Relaxed structures from a DFT study of a single Ag adatom on two layers of pseudomorphic Ag on W(110)

They can include metastable forms and reference structures, such as a clean host or a free molecule. Learned potentials proposed many of the starting structures, and made any amorphous part.

A clean slab (Ag32W48), relaxed in r2SCAN+rVV10 with the first 32 atoms held:
80
Lattice="10.9521 0 0 -3.6507 10.3257 0 0 0 24.4" pbc="T T F"
W 0 0 2
W 2.738 0 2
W 5.476 0 2
W 8.214 0 2
W -0.913 2.581 2
W 1.825 2.581 2
W 4.563 2.581 2
W 7.301 2.581 2
W -1.825 5.163 2
W 0.913 5.163 2
W 3.651 5.163 2
W 6.389 5.163 2
W -2.738 7.744 2
W 0 7.744 2
W 2.738 7.744 2
W 5.476 7.744 2
W 0.913 1.291 4.236
W 3.651 1.291 4.236
W 6.389 1.291 4.236
W 9.127 1.291 4.236
W 0 3.872 4.236
W 2.738 3.872 4.236
W 5.476 3.872 4.236
W 8.214 3.872 4.236
W -0.913 6.454 4.236
W 1.825 6.454 4.236
W 4.563 6.454 4.236
W 7.301 6.454 4.236
W -1.825 9.035 4.236
W 0.913 9.035 4.236
W 3.651 9.035 4.236
W 6.389 9.035 4.236
W 2.732 0.004 6.436
W 5.47 0.004 6.436
W 8.208 0.004 6.436
W 10.946 0.004 6.436
W 1.819 2.586 6.436
W 4.557 2.586 6.436
W 7.295 2.586 6.436
W 10.033 2.586 6.436
W 0.906 5.167 6.436
W 3.644 5.167 6.436
W 6.382 5.167 6.436
W 9.12 5.167 6.436
W -0.006 7.749 6.436
W 2.732 7.749 6.436
W 5.47 7.749 6.436
W 8.208 7.749 6.436
Ag 1.055 1.19 8.79
Ag 3.793 1.19 8.79
Ag 6.531 1.19 8.79
Ag 9.269 1.19 8.79
Ag 0.142 3.772 8.79
Ag 2.88 3.772 8.79
Ag 5.618 3.772 8.79
Ag 8.356 3.772 8.79
Ag -0.771 6.353 8.79
Ag 1.967 6.353 8.79
Ag 4.705 6.353 8.79
Ag 7.444 6.353 8.79
Ag -1.683 8.934 8.79
Ag 1.055 8.934 8.79
Ag 3.793 8.934 8.79
Ag 6.531 8.934 8.79
Ag -0.463 2.263 11.106
Ag 2.275 2.263 11.106
Ag 5.013 2.263 11.106
Ag 7.752 2.263 11.106
Ag -1.375 4.845 11.106
Ag 1.363 4.845 11.106
Ag 4.101 4.845 11.106
Ag 6.839 4.845 11.106
Ag -2.288 7.426 11.106
Ag 0.45 7.426 11.106
Ag 3.188 7.426 11.106
Ag 5.926 7.426 11.106
Ag -3.201 10.007 11.106
Ag -0.463 10.007 11.106
Ag 2.275 10.007 11.106
Ag 5.014 10.007 11.106

A clean slab (Ag32W48), relaxed in PBEsol with the first 32 atoms held:
80
Lattice="10.9275 0 0 -3.6425 10.3025 0 0 0 24.3451" pbc="T T F"
W 0 0 1.995
W 2.732 0 1.995
W 5.464 0 1.995
W 8.196 0 1.995
W -0.911 2.576 1.995
W 1.821 2.576 1.995
W 4.553 2.576 1.995
W 7.285 2.576 1.995
W -1.821 5.151 1.995
W 0.911 5.151 1.995
W 3.642 5.151 1.995
W 6.374 5.151 1.995
W -2.732 7.727 1.995
W 0 7.727 1.995
W 2.732 7.727 1.995
W 5.464 7.727 1.995
W 0.911 1.288 4.226
W 3.643 1.288 4.226
W 6.374 1.288 4.226
W 9.106 1.288 4.226
W 0 3.864 4.226
W 2.732 3.864 4.226
W 5.464 3.864 4.226
W 8.196 3.864 4.226
W -0.911 6.439 4.226
W 1.821 6.439 4.226
W 4.553 6.439 4.226
W 7.285 6.439 4.226
W -1.821 9.015 4.226
W 0.911 9.015 4.226
W 3.643 9.015 4.226
W 6.374 9.015 4.226
W 2.719 0.009 6.421
W 5.45 0.009 6.421
W 8.182 0.009 6.421
W 10.914 0.009 6.421
W 1.808 2.585 6.421
W 4.54 2.585 6.421
W 7.272 2.585 6.421
W 10.004 2.585 6.421
W 0.897 5.161 6.421
W 3.629 5.161 6.421
W 6.361 5.161 6.421
W 9.093 5.161 6.421
W -0.013 7.736 6.421
W 2.719 7.736 6.421
W 5.45 7.736 6.421
W 8.182 7.736 6.421
Ag 1.149 1.119 8.755
Ag 3.881 1.119 8.755
Ag 6.613 1.119 8.755
Ag 9.344 1.119 8.755
Ag 0.238 3.695 8.755
Ag 2.97 3.695 8.755
Ag 5.702 3.695 8.755
Ag 8.434 3.695 8.755
Ag -0.672 6.271 8.755
Ag 2.059 6.271 8.755
Ag 4.791 6.271 8.755
Ag 7.523 6.271 8.755
Ag -1.583 8.846 8.755
Ag 1.149 8.846 8.755
Ag 3.881 8.846 8.755
Ag 6.613 8.846 8.755
Ag -0.347 2.177 11.05
Ag 2.385 2.177 11.05
Ag 5.116 2.177 11.05
Ag 7.848 2.177 11.05
Ag -1.258 4.753 11.05
Ag 1.474 4.753 11.05
Ag 4.206 4.753 11.05
Ag 6.938 4.753 11.05
Ag -2.169 7.329 11.05
Ag 0.563 7.329 11.05
Ag 3.295 7.329 11.05
Ag 6.027 7.329 11.05
Ag -3.079 9.904 11.05
Ag -0.347 9.904 11.05
Ag 2.385 9.904 11.05
Ag 5.116 9.904 11.05

A clean slab (Ag32W48), relaxed in RPBE with the first 32 atoms held:
80
Lattice="11.0765 0 0 -3.6922 10.443 0 0 0 24.6772" pbc="T T F"
W 0 0 2.023
W 2.769 0 2.023
W 5.538 0 2.023
W 8.307 0 2.023
W -0.923 2.611 2.023
W 1.846 2.611 2.023
W 4.615 2.611 2.023
W 7.384 2.611 2.023
W -1.846 5.222 2.023
W 0.923 5.222 2.023
W 3.692 5.222 2.023
W 6.461 5.222 2.023
W -2.769 7.832 2.023
W 0 7.832 2.023
W 2.769 7.832 2.023
W 5.538 7.832 2.023
W 0.923 1.305 4.284
W 3.692 1.305 4.284
W 6.461 1.305 4.284
W 9.23 1.305 4.284
W 0 3.916 4.284
W 2.769 3.916 4.284
W 5.538 3.916 4.284
W 8.307 3.916 4.284
W -0.923 6.527 4.284
W 1.846 6.527 4.284
W 4.615 6.527 4.284
W 7.384 6.527 4.284
W -1.846 9.138 4.284
W 0.923 9.138 4.284
W 3.692 9.138 4.284
W 6.461 9.138 4.284
W 2.759 0.007 6.505
W 5.528 0.007 6.505
W 8.298 0.007 6.505
W 11.067 0.007 6.505
W 1.836 2.618 6.505
W 4.605 2.618 6.505
W 7.375 2.618 6.505
W 10.144 2.618 6.505
W 0.913 5.228 6.505
W 3.682 5.228 6.505
W 6.452 5.228 6.505
W 9.221 5.228 6.505
W -0.01 7.839 6.505
W 2.759 7.839 6.505
W 5.529 7.839 6.505
W 8.298 7.839 6.505
Ag 1.126 1.162 8.922
Ag 3.895 1.162 8.922
Ag 6.664 1.162 8.922
Ag 9.433 1.162 8.922
Ag 0.203 3.773 8.922
Ag 2.972 3.773 8.922
Ag 5.741 3.773 8.922
Ag 8.51 3.773 8.922
Ag -0.72 6.384 8.922
Ag 2.049 6.384 8.922
Ag 4.818 6.384 8.922
Ag 7.587 6.384 8.922
Ag -1.644 8.994 8.922
Ag 1.126 8.994 8.922
Ag 3.895 8.994 8.922
Ag 6.664 8.994 8.922
Ag -0.405 2.244 11.354
Ag 2.365 2.244 11.354
Ag 5.134 2.244 11.354
Ag 7.903 2.244 11.354
Ag -1.328 4.855 11.354
Ag 1.441 4.855 11.354
Ag 4.21 4.855 11.354
Ag 6.98 4.855 11.354
Ag -2.251 7.466 11.354
Ag 0.518 7.466 11.354
Ag 3.287 7.466 11.354
Ag 6.057 7.466 11.354
Ag -3.174 10.077 11.354
Ag -0.405 10.077 11.354
Ag 2.364 10.077 11.354
Ag 5.134 10.077 11.354
